Crystal record: HfNi4Ga (Cmmm)

HfNi4Ga was derived from ScNi4Ga (Cmmm; itself a constructed crystal) by replacing Sc by Hf.

Structure relaxed by r2SCAN in a DFT program. Relaxed separately: the hybrid HSE06.

Computing times, on virtual CPUs of a shared AMD EPYC server
Method | k-points | One run
r2SCAN | 9×9×9 | 74 s on 1 CPU
r2SCAN+SOC | 9×9×9 | 69 s on 2 CPUs
HSEsol | 7×7×7 | 43 s on 4 CPUs
HSE06 | 7×7×7 | 39 s on 4 CPUs
PBEsol+DMFT (w2dynamics) | 10×10×10 | not given
One run is the wall time to compute the 6-atom cell from scratch, at fixed geometry with those k-points, plus any analysis of its bands, orbitals and charges, which differs between methods. DMFT's k-points and times are for primitive cells, which can have fewer atoms, and one run covers its bands and all the iterations of its loop.

The properties listed below are for a state with no moment on Ni. The plasma energy is the unscreened one, from the bands' slopes on the Fermi surface, which was sampled on a fine grid of its own, and not on the k-mesh. It is not the plasmon's energy, which is shifted by transitions between bands. Among metals that have been measured, Drude fits to optical data mostly come within 10% of such values for simple and noble metals. They are up to about 40% lower for transition metals and their compounds, and lower still for strongly correlated ones. The mean over directions is a root mean square. Spin-orbit coupling can matter with Hf: in tests on metals with 5d elements, it lowered the plasma energy by 5% typically and 17% at most. The resistivity is only the part that phonons cause in a perfect, ordered crystal, by the Boltzmann equation with harmonic phonons and no thermal expansion. In tests, half of 74 compounds measured 1.1 to 2 times r2SCAN's value, or 1.2 to 2.1 times PBEsol's, in part from their defects. A quarter measured more, carbides often several times as much, and a few about a third less than was computed. Spin-orbit coupling is left out, and can matter with Hf: in tests with Ta, W, Re, Ir and Pt, leaving it out put the resistivity 4 to 36% low. The mean over directions is the inverse of the mean conductivity, and is near a polycrystal's value. HSE06 tends to make a metal's bands too wide and its moments too large, so a GGA is often nearer to measurement.

Orthorhombic, Cmmm (No. 65), with a = 4.782 Å, b = 8.093 Å, c = 3.985 Å
Hf 2a (0, 0, 0)
Ni 4f (1/4, 1/4, 1/2), 4i (0, 0.330, 0)
Ga 2c (0, 1/2, 1/2)

Property | r2SCAN | HSE06
Formation energy (eV/atom) | −0.417 | −0.375
Volume per atom (Å³) | 12.85 | 12.92
Resistivity from phonons at 300 K (mean over directions), in μΩ cm | 15.1 | n/a
Drude plasma energy (mean over directions), in eV | 4.71 | n/a

It has no band gap in r2SCAN, and the states at the Fermi level are mainly Ni d. It has none in HSEsol or HSE06 either. Dynamical mean-field theory (PBEsol+DMFT in w2dynamics; U = 8.5 eV and J = 0.93 eV on Ni d) describes the paramagnet at 600 K. Such results depend on U and J. The paramagnet is a Fermi liquid. It has a mass enhancement of 1.3 and no large unscreened d moment.

At 0 K, r2SCAN finds no imaginary vibration in a supercell of 162 atoms, though the machine-learned potential SevenNet-0 finds it unstable, with imaginary vibration at the zone centre (down to 60i cm⁻¹).